Relaxed structures from a DFT study of interstitial C at the (101)[010] symmetric tilt grain boundary in θ-CuAl2

They can include metastable forms and reference structures, such as a clean host or a free molecule. Learned potentials proposed many of the starting structures, and made any amorphous part.

A periodic cell (Al112CCu56), relaxed in r2SCAN with the first 28 atoms held:
169
Lattice="9.0021 -3.8423 0 6.0014 7.6847 0 0 0 26.5595" pbc="T T T"
Cu 6.043 -1.487 0
Al 4.078 0.1 0
Al 10.079 0.101 0
Al 1.006 0.968 0
Al 7.007 0.969 0
Cu 3.042 2.355 0
Cu 9.043 2.356 0
Al 7.079 3.943 0
Al 13.08 3.943 0
Al 4.006 4.811 0
Al 10.007 4.811 0
Cu 6.042 6.198 0
Al 8.067 -1.391 1.569
Al 5.066 2.451 1.569
Al 11.068 2.452 1.569
Al 8.067 6.294 1.569
Cu 8.968 -3.787 1.955
Cu 5.968 0.055 1.955
Cu 11.969 0.055 1.955
Cu 8.968 3.897 1.955
Cu 8.968 -3.787 24.604
Cu 5.968 0.055 24.604
Cu 11.969 0.055 24.604
Cu 8.968 3.897 24.604
Al 8.067 -1.391 24.991
Al 5.066 2.451 24.991
Al 11.068 2.452 24.991
Al 8.067 6.294 24.991
Al 2.105 1.582 2.36
Al 8.102 1.587 2.366
Al 5.106 5.424 2.366
Al 11.107 5.425 2.364
Al 3.966 0.072 3.502
Al 9.972 0.078 3.498
Al 6.971 3.917 3.512
Al 12.966 3.913 3.505
Cu 9.001 -2.266 3.8
Cu 5.998 1.589 3.807
Cu 12.007 1.581 3.814
Cu 9.009 5.415 3.814
Al 6.952 -0.765 4.166
Al 3.965 3.081 4.173
Al 9.966 3.071 4.173
Al 6.964 6.913 4.165
Al 2.065 1.566 5.344
Al 8.04 1.58 5.34
Al 5.053 5.423 5.372
Al 11.056 5.409 5.373
Cu 3.007 -0.791 5.696
Cu 9.011 -0.775 5.669
Cu 6.009 3.079 5.707
Cu 12.008 3.062 5.708
Al 8.052 -3.117 6.029
Al 5.064 0.726 6.027
Al 11.066 0.717 6.047
Al 8.081 4.545 6.06
Al 6.959 -0.78 7.198
Al 3.97 3.068 7.23
Al 6.978 6.921 7.233
Al 9.99 3.055 7.275
Cu 9 0.745 7.516
Cu 3.037 0.713 7.558
Cu 6.021 4.588 7.585
Cu 12.019 4.579 7.584
Al 10.003 -1.65 7.838
Al 3.965 -1.636 7.922
Al 6.969 2.227 7.914
Al 12.955 2.231 7.927
Al 8.067 -3.082 9.081
Al 5.062 0.719 9.095
Al 11.06 0.675 9.103
Al 8.044 4.571 9.141
Cu 6.011 -1.621 9.499
Cu 3.06 2.208 9.456
Cu 8.993 2.223 9.509
Cu 6.017 6.116 9.471
Al 7.885 -0.046 9.679
Al 5.016 3.797 9.74
Al 2.055 -0.083 9.763
Al 11.031 3.767 9.801
C 9.632 0.389 10.528
Al 9.978 -1.557 10.901
Al 6.83 2.315 10.948
Al 12.93 2.268 10.935
Al 3.912 -1.58 10.951
Cu 0.044 -0.001 11.326
Cu 6.043 -0.045 11.36
Cu 3.151 3.771 11.384
Cu 9.029 3.814 11.373
Al 3.926 1.349 11.705
Al 6.956 5.301 11.737
Al 6.928 -2.428 11.766
Al 9.898 1.544 12.061
Cu 8.987 -2.286 13.275
Al 11.115 -1.038 13.324
Al 5.008 -0.945 13.321
Cu 5.941 1.497 13.308
Cu 12.003 1.494 13.325
Al 7.895 2.996 13.321
Al 13.994 2.951 13.299
Cu 8.977 5.369 13.325
Al 1.918 -0.083 13.362
Al 4.984 3.779 13.439
Al 10.95 3.79 13.445
Al 7.899 -0.074 13.505
Al 6.963 -2.413 14.901
Al 3.941 1.389 14.93
Al 9.942 1.403 14.898
Al 6.95 5.295 14.893
Cu 0.037 -0.008 15.263
Cu 6.019 -0.03 15.292
Cu 3.044 3.804 15.295
Cu 9.027 3.814 15.278
Al 3.906 -1.565 15.685
Al 9.918 -1.553 15.674
Al 6.906 2.273 15.688
Al 12.922 2.282 15.663
Al 2.036 -0.051 16.811
Al 8.038 -0.065 16.805
Al 5.048 3.783 16.812
Al 11.045 3.779 16.802
Cu 6.003 -1.573 17.135
Cu 3.011 2.272 17.145
Cu 9.01 2.272 17.122
Cu 6.006 6.125 17.123
Al 8.048 -3.06 17.486
Al 5.05 0.775 17.508
Al 11.053 0.775 17.496
Al 8.043 4.622 17.485
Al 3.961 -1.58 18.675
Al 9.967 -1.576 18.672
Al 6.969 2.27 18.674
Al 12.97 2.276 18.67
Cu 3.004 0.764 19.013
Cu 9.004 0.767 18.998
Cu 6.002 4.615 19.003
Cu 12.004 4.61 19.005
Al 9.963 3.109 19.343
Al 6.962 6.953 19.346
Al 6.96 -0.732 19.351
Al 3.965 3.107 19.354
Al 8.044 -3.081 20.533
Al 5.047 0.759 20.535
Al 11.045 0.76 20.532
Al 8.045 4.602 20.529
Cu 3.001 -0.744 20.88
Cu 9.005 -0.741 20.874
Cu 6.005 3.102 20.875
Cu 12.004 3.1 20.876
Al 2.043 1.602 21.213
Al 8.046 1.603 21.206
Al 5.045 5.447 21.208
Al 11.046 5.444 21.209
Al 6.961 -0.745 22.39
Al 3.96 3.095 22.39
Al 9.962 3.094 22.391
Al 6.959 6.936 22.392
Cu 8.998 -2.244 22.756
Cu 5.999 1.6 22.756
Cu 12.001 1.597 22.755
Cu 9 5.439 22.757
Al 3.965 0.09 23.069
Al 9.965 0.09 23.067
Al 6.963 3.935 23.069
Al 12.967 3.93 23.069
Al 2.097 1.592 24.199
Al 8.097 1.592 24.198
Al 5.096 5.434 24.2
Al 11.101 5.432 24.199

A slab (Al112CCu56), relaxed in r2SCAN with the first 28 atoms held:
169
Lattice="9.0021 -3.8423 0 6.0014 7.6847 0 0 0 38.04" pbc="T T F"
Cu 5.957 0.001 16.125
Cu 11.958 0.001 16.125
Cu 8.958 3.843 16.125
Cu 14.96 3.843 16.125
Al 8.061 -1.443 16.526
Al 5.061 2.399 16.526
Al 11.062 2.399 16.526
Al 8.061 6.241 16.526
Cu 6.03 -1.553 18.077
Al 4.078 0.04 18.078
Al 10.079 0.041 18.078
Al 1.004 0.894 18.084
Al 7.005 0.895 18.084
Cu 3.03 2.289 18.077
Cu 9.031 2.29 18.077
Al 7.079 3.883 18.078
Al 13.08 3.883 18.078
Al 4.005 4.737 18.084
Al 10.006 4.737 18.084
Cu 6.03 6.132 18.077
Al 8.042 -1.456 19.645
Al 5.041 2.386 19.645
Al 11.043 2.386 19.645
Al 8.042 6.228 19.645
Cu 5.951 -0.002 20.035
Cu 11.953 -0.001 20.035
Cu 8.952 3.841 20.035
Cu 14.954 3.84 20.035
Al 10.137 1.839 6.338
Al 6.955 -2.445 6.498
Al 4.265 1.634 6.518
Al 7.298 5.607 6.485
Cu 2.973 3.774 6.693
Cu 14.918 3.792 6.732
Al 10.194 -1.882 6.833
Cu 6.013 -0.061 6.769
Cu 8.922 3.861 6.776
C 9.915 0.038 7.009
Al 12.954 2.26 7.036
Al 4.026 -1.562 7.1
Al 6.939 2.293 7.167
Al 8.176 -0.069 8.052
Al 4.956 3.761 8.275
Al 11.004 3.767 8.305
Al 2.036 -0.138 8.354
Cu 5.959 6.069 8.631
Cu 6.067 -1.601 8.671
Cu 3.012 2.164 8.676
Cu 8.947 2.328 8.704
Al 10.907 0.617 8.859
Al 8.044 -3.154 9.032
Al 5.034 0.677 9.031
Al 7.993 4.611 9.02
Al 12.876 2.153 10.11
Al 9.982 -1.671 10.22
Al 3.979 -1.65 10.182
Al 6.936 2.203 10.181
Cu 8.99 0.673 10.473
Cu 5.941 4.544 10.514
Cu 12.001 4.527 10.529
Cu 3 0.668 10.565
Al 6.982 -0.801 10.838
Al 3.932 3.03 10.856
Al 9.966 3.034 10.866
Al 6.938 6.874 10.864
Al 8.031 -3.15 12.05
Al 11.035 0.673 12.046
Al 8.022 4.519 12.032
Al 5.036 0.676 12.063
Cu 2.984 -0.833 12.414
Cu 8.997 -0.797 12.394
Cu 5.989 3.034 12.394
Cu 11.993 3.011 12.384
Al 2.035 1.529 12.739
Al 8.03 1.536 12.696
Al 5.026 5.378 12.714
Al 11.036 5.367 12.716
Al 6.943 -0.806 13.899
Al 3.948 3.032 13.913
Al 9.946 3.017 13.91
Al 6.944 6.868 13.923
Cu 8.98 -2.306 14.269
Cu 5.989 1.535 14.274
Cu 11.988 1.53 14.27
Cu 8.991 5.367 14.276
Al 3.95 0.019 14.601
Al 9.956 0.025 14.587
Al 6.947 3.867 14.592
Al 12.952 3.86 14.589
Al 2.082 1.533 15.719
Al 8.087 1.53 15.722
Al 5.084 5.377 15.718
Al 11.094 5.369 15.723
Al 2.077 1.535 20.449
Al 8.079 1.534 20.45
Al 5.078 5.378 20.449
Al 11.082 5.376 20.452
Al 3.943 0.031 21.575
Al 9.947 0.03 21.574
Al 6.945 3.873 21.574
Al 12.949 3.871 21.576
Cu 8.984 -2.308 21.894
Cu 5.981 1.535 21.892
Cu 11.984 1.534 21.894
Cu 8.983 5.376 21.893
Al 6.945 -0.81 22.247
Al 3.941 3.032 22.249
Al 9.943 3.03 22.248
Al 6.944 6.874 22.249
Al 2.034 1.534 23.434
Al 8.035 1.534 23.432
Al 5.035 5.377 23.434
Al 11.037 5.377 23.431
Cu 2.987 -0.813 23.775
Cu 8.988 -0.812 23.774
Cu 5.988 3.03 23.774
Cu 11.989 3.03 23.774
Al 8.036 -3.154 24.122
Al 5.034 0.688 24.121
Al 11.037 0.687 24.121
Al 8.036 4.529 24.122
Al 6.951 -0.806 25.311
Al 3.949 3.036 25.311
Al 9.951 3.036 25.311
Al 6.95 6.878 25.311
Cu 2.988 0.692 25.639
Cu 8.989 0.692 25.638
Cu 5.989 4.534 25.639
Cu 11.99 4.535 25.637
Al 3.952 -1.651 25.985
Al 9.954 -1.651 25.985
Al 6.953 2.191 25.985
Al 12.954 2.191 25.986
Al 8.041 -3.144 27.166
Al 5.04 0.698 27.167
Al 11.041 0.698 27.166
Al 8.041 4.54 27.166
Cu 6.002 -1.653 27.506
Cu 3.001 2.19 27.507
Cu 9.003 2.189 27.506
Cu 6.003 6.032 27.507
Al 8.036 -0.153 27.849
Al 5.034 3.69 27.849
Al 11.036 3.69 27.848
Al 2.034 -0.152 27.851
Al 3.975 -1.652 29.034
Al 9.976 -1.651 29.033
Al 6.975 2.191 29.032
Al 12.977 2.191 29.033
Cu 5.99 -0.123 29.372
Cu 2.989 3.72 29.372
Cu 8.991 3.72 29.371
Cu 5.99 7.562 29.372
Al 6.973 -2.428 29.731
Al 3.972 1.415 29.731
Al 9.974 1.415 29.731
Al 6.975 5.258 29.732
Al 1.993 -0.077 30.887
Al 7.996 -0.078 30.884
Al 4.995 3.764 30.883
Al 10.996 3.765 30.886
Cu 9.018 -2.376 31.268
Cu 6.018 1.467 31.266
Cu 12.019 1.467 31.267
Cu 9.018 5.309 31.268
Al 4.672 -0.599 31.533
Al 10.674 -0.6 31.533
Al 7.676 3.241 31.531
Al 13.674 3.244 31.534

A slab (Al112CCu56), relaxed in r2SCAN with the first 28 atoms held:
169
Lattice="9.0021 -3.8423 0 6.0014 7.6847 0 0 0 38.04" pbc="T T F"
Cu 5.957 0.001 16.125
Cu 11.958 0.001 16.125
Cu 8.958 3.843 16.125
Cu 14.96 3.843 16.125
Al 8.061 -1.443 16.526
Al 5.061 2.399 16.526
Al 11.062 2.399 16.526
Al 8.061 6.241 16.526
Cu 6.03 -1.553 18.077
Al 4.078 0.04 18.078
Al 10.079 0.041 18.078
Al 1.004 0.894 18.084
Al 7.005 0.895 18.084
Cu 3.03 2.289 18.077
Cu 9.031 2.29 18.077
Al 7.079 3.883 18.078
Al 13.08 3.883 18.078
Al 4.005 4.737 18.084
Al 10.006 4.737 18.084
Cu 6.03 6.132 18.077
Al 8.042 -1.456 19.645
Al 5.041 2.386 19.645
Al 11.043 2.386 19.645
Al 8.042 6.228 19.645
Cu 5.951 -0.002 20.035
Cu 11.953 -0.001 20.035
Cu 8.952 3.841 20.035
Cu 14.954 3.84 20.035
Al 7.305 -2.104 6.496
Al 4.31 1.743 6.496
Al 10.309 1.742 6.497
Al 7.31 5.585 6.497
Cu 5.965 -0.028 6.761
Cu 11.966 -0.028 6.761
Cu 8.966 3.814 6.76
Cu 14.967 3.815 6.76
Al 3.988 -1.571 7.143
Al 9.988 -1.571 7.143
Al 6.988 2.272 7.144
Al 12.989 2.273 7.144
Al 2.006 -0.081 8.302
Al 8.007 -0.082 8.302
Al 5.006 3.762 8.303
Al 11.008 3.761 8.303
Cu 5.993 -1.622 8.654
Cu 2.992 2.221 8.652
Cu 8.993 2.221 8.653
Cu 5.993 6.064 8.652
Al 8.011 -3.145 9.005
Al 5.011 0.697 9.005
Al 11.012 0.697 9.005
Al 8.011 4.54 9.005
Al 3.95 -1.645 10.179
Al 9.952 -1.645 10.178
Al 6.952 2.198 10.179
Al 12.953 2.197 10.178
Cu 2.976 0.69 10.527
Cu 8.977 0.689 10.528
Cu 5.976 4.532 10.528
Cu 11.978 4.532 10.53
Al 6.941 -0.804 10.855
Al 3.941 3.038 10.854
Al 9.942 3.038 10.854
Al 6.941 6.881 10.854
Al 8.025 -3.156 12.045
Al 5.023 0.686 12.044
Al 11.026 0.685 12.044
Al 8.025 4.529 12.043
Cu 2.98 -0.812 12.396
Cu 8.981 -0.813 12.396
Cu 5.981 3.03 12.396
Cu 11.982 3.03 12.396
Al 2.023 1.538 12.719
Al 8.024 1.537 12.72
Al 5.023 5.379 12.72
Al 11.024 5.38 12.721
Al 6.938 -0.815 13.909
Al 3.937 3.027 13.91
Al 9.939 3.028 13.91
Al 6.938 6.87 13.909
Cu 8.981 -2.31 14.27
Cu 5.981 1.532 14.27
Cu 11.982 1.532 14.269
Cu 8.98 5.374 14.269
Al 3.947 0.021 14.591
Al 9.949 0.02 14.591
Al 6.948 3.863 14.592
Al 12.95 3.862 14.591
Al 2.082 1.532 15.72
Al 8.083 1.533 15.719
Al 5.081 5.376 15.72
Al 11.084 5.375 15.718
Al 2.078 1.535 20.448
Al 5.08 5.376 20.449
Al 8.078 1.535 20.452
Al 11.082 5.376 20.45
Al 3.946 0.027 21.576
Al 9.948 0.028 21.57
Al 6.943 3.873 21.578
Al 12.948 3.869 21.572
Cu 8.984 -2.31 21.895
Cu 5.978 1.534 21.895
Cu 11.983 1.534 21.895
Cu 8.983 5.376 21.893
Al 6.942 -0.811 22.245
Al 3.941 3.03 22.246
Al 6.944 6.872 22.249
Al 9.944 3.032 22.252
Al 2.035 1.529 23.436
Al 8.029 1.534 23.433
Al 5.037 5.379 23.435
Al 11.041 5.382 23.429
Cu 2.988 -0.816 23.774
Cu 8.988 -0.817 23.767
Cu 5.981 3.027 23.779
Cu 11.991 3.031 23.775
Al 8.034 -3.158 24.117
Al 5.033 0.682 24.124
Al 11.042 0.68 24.111
Al 8.023 4.531 24.116
Al 6.948 -0.807 25.306
Al 3.94 3.02 25.316
Al 9.947 3.039 25.292
Al 6.943 6.867 25.305
Cu 2.988 0.681 25.639
Cu 8.992 0.684 25.622
Cu 5.972 4.526 25.648
Cu 11.991 4.542 25.636
Al 3.962 -1.651 25.989
Al 9.954 -1.665 25.985
Al 6.937 2.179 25.984
Al 12.943 2.192 25.989
Al 11.048 0.66 27.119
Al 8.037 -3.16 27.16
Al 5.035 0.683 27.2
Al 8.015 4.548 27.16
Cu 6.02 -1.646 27.522
Cu 3.001 2.156 27.525
Cu 8.978 2.198 27.468
Cu 5.981 6.023 27.502
Al 2.033 -0.196 27.845
Al 8.043 -0.153 27.829
Al 11.031 3.706 27.831
Al 5.014 3.685 27.88
Al 9.943 -1.713 28.998
Al 3.987 -1.617 29.029
Al 12.92 2.15 29.025
Al 6.954 2.237 29.057
Cu 8.981 3.755 29.321
Cu 6.054 -0.102 29.413
Cu 2.944 3.688 29.384
Cu 5.972 7.494 29.378
Al 9.978 1.4 29.542
Al 7.051 -2.405 29.723
Al 3.988 1.407 29.762
Al 6.898 5.154 29.799
Al 11.045 3.889 30.827
Al 2.01 -0.166 30.869
Al 4.899 3.788 30.973
Al 7.967 -0.128 31.124
Cu 9.025 -2.481 31.265
Cu 6.04 1.523 31.281
Cu 11.797 1.501 31.317
Cu 9.023 5.223 31.259
Al 10.588 -0.656 31.522
Al 4.665 -0.601 31.541
C 9.58 1.081 31.486
Al 8.365 2.666 31.541
Al 13.662 3.117 31.516

A slab (Al112CCu56), relaxed in r2SCAN with the first 28 atoms held:
169
Lattice="9.0021 -3.8423 0 6.0014 7.6847 0 0 0 38.04" pbc="T T F"
Cu 5.957 0.001 16.125
Cu 11.958 0.001 16.125
Cu 8.958 3.843 16.125
Cu 14.96 3.843 16.125
Al 8.061 -1.443 16.526
Al 5.061 2.399 16.526
Al 11.062 2.399 16.526
Al 8.061 6.241 16.526
Cu 6.03 -1.553 18.077
Al 4.078 0.04 18.078
Al 10.079 0.041 18.078
Al 1.004 0.894 18.084
Al 7.005 0.895 18.084
Cu 3.03 2.289 18.077
Cu 9.031 2.29 18.077
Al 7.079 3.883 18.078
Al 13.08 3.883 18.078
Al 4.005 4.737 18.084
Al 10.006 4.737 18.084
Cu 6.03 6.132 18.077
Al 8.042 -1.456 19.645
Al 5.041 2.386 19.645
Al 11.043 2.386 19.645
Al 8.042 6.228 19.645
Cu 5.951 -0.002 20.035
Cu 11.953 -0.001 20.035
Cu 8.952 3.841 20.035
Cu 14.954 3.84 20.035
Al 10.29 1.747 6.413
Al 6.726 -2.481 6.475
Al 4.217 1.753 6.474
Al 7.283 5.618 6.459
Cu 0.046 0.03 6.728
Cu 5.815 -0.041 6.747
Cu 12.035 0.086 6.691
Cu 8.887 3.777 6.697
Al 10.324 -1.54 6.917
Al 3.987 -1.666 6.952
Al 13.018 2.349 7.031
Al 6.938 2.188 7.11
C 8.45 -1.952 7.328
Al 7.925 -0.201 8.197
Al 2.142 -0.127 8.292
Al 10.942 3.75 8.288
Al 5.011 3.796 8.26
Cu 8.963 2.154 8.573
Cu 5.99 6.106 8.634
Cu 5.827 -1.596 8.709
Cu 2.998 2.246 8.681
Al 7.958 4.504 8.934
Al 8.026 -3.101 9.024
Al 5.001 0.726 9.015
Al 11.019 0.711 8.966
Al 12.937 2.198 10.142
Al 6.946 2.205 10.163
Al 9.847 5.996 10.198
Al 10.029 -1.612 10.266
Cu 2.987 0.689 10.55
Cu 8.96 0.653 10.46
Cu 5.967 4.549 10.504
Cu 11.968 4.528 10.508
Al 6.951 -0.816 10.828
Al 9.926 3.004 10.822
Al 6.929 6.902 10.839
Al 3.947 3.052 10.861
Al 11.009 0.688 12.034
Al 8.027 4.521 12.025
Al 8.014 -3.152 12.064
Al 5.032 0.675 12.05
Cu 2.962 -0.816 12.41
Cu 8.976 -0.802 12.406
Cu 5.982 3.035 12.379
Cu 11.971 3.031 12.376
Al 8.027 1.533 12.691
Al 5.017 5.384 12.7
Al 11.011 5.376 12.716
Al 2.032 1.54 12.759
Al 6.928 -0.815 13.9
Al 3.945 3.027 13.916
Al 9.932 3.02 13.908
Al 6.925 6.864 13.912
Cu 8.974 -2.304 14.279
Cu 5.986 1.534 14.26
Cu 11.982 1.533 14.26
Cu 8.975 5.368 14.274
Al 3.949 0.02 14.595
Al 9.951 0.03 14.59
Al 6.946 3.864 14.585
Al 12.945 3.861 14.588
Al 2.082 1.537 15.721
Al 8.078 1.536 15.718
Al 5.079 5.373 15.714
Al 11.082 5.375 15.718
Al 2.078 1.534 20.448
Al 8.082 1.534 20.448
Al 5.079 5.377 20.449
Al 11.081 5.376 20.447
Al 3.945 0.031 21.573
Al 9.949 0.029 21.575
Al 6.946 3.873 21.574
Al 12.948 3.872 21.574
Cu 8.984 -2.308 21.893
Cu 5.984 1.535 21.891
Cu 11.986 1.534 21.894
Cu 8.985 5.377 21.893
Al 6.945 -0.81 22.249
Al 9.947 3.031 22.249
Al 6.944 6.873 22.25
Al 3.944 3.031 22.25
Al 2.037 1.533 23.433
Al 8.038 1.533 23.433
Al 5.037 5.375 23.435
Al 11.039 5.376 23.433
Cu 2.99 -0.813 23.774
Cu 8.992 -0.813 23.775
Cu 5.992 3.029 23.775
Cu 11.993 3.03 23.775
Al 8.039 -3.156 24.12
Al 5.038 0.686 24.119
Al 11.04 0.686 24.12
Al 8.038 4.529 24.12
Al 6.953 -0.806 25.31
Al 3.953 3.035 25.309
Al 9.955 3.035 25.309
Al 6.954 6.877 25.31
Cu 2.992 0.691 25.638
Cu 8.994 0.691 25.638
Cu 5.993 4.533 25.639
Cu 11.994 4.534 25.638
Al 3.957 -1.651 25.986
Al 9.959 -1.652 25.986
Al 6.957 2.19 25.987
Al 12.958 2.19 25.986
Al 8.046 -3.146 27.166
Al 5.044 0.697 27.167
Al 11.046 0.697 27.166
Al 8.046 4.54 27.166
Cu 6.008 -1.654 27.506
Cu 3.007 2.188 27.506
Cu 9.008 2.189 27.505
Cu 6.007 6.031 27.506
Al 2.039 -0.154 27.849
Al 8.04 -0.153 27.848
Al 5.039 3.689 27.849
Al 11.042 3.689 27.849
Al 3.979 -1.653 29.032
Al 9.981 -1.653 29.031
Al 6.981 2.189 29.031
Al 12.982 2.189 29.033
Cu 5.996 -0.124 29.372
Cu 2.995 3.719 29.371
Cu 8.997 3.719 29.371
Cu 5.995 7.561 29.372
Al 6.978 -2.429 29.732
Al 3.977 1.414 29.731
Al 9.98 1.415 29.731
Al 6.978 5.256 29.732
Al 1.999 -0.079 30.884
Al 8.001 -0.079 30.883
Al 4.999 3.764 30.885
Al 11.001 3.763 30.885
Cu 9.023 -2.377 31.266
Cu 6.022 1.465 31.266
Cu 12.024 1.465 31.268
Cu 9.023 5.307 31.267
Al 4.678 -0.602 31.531
Al 10.68 -0.601 31.531
Al 7.68 3.239 31.53
Al 13.681 3.24 31.533
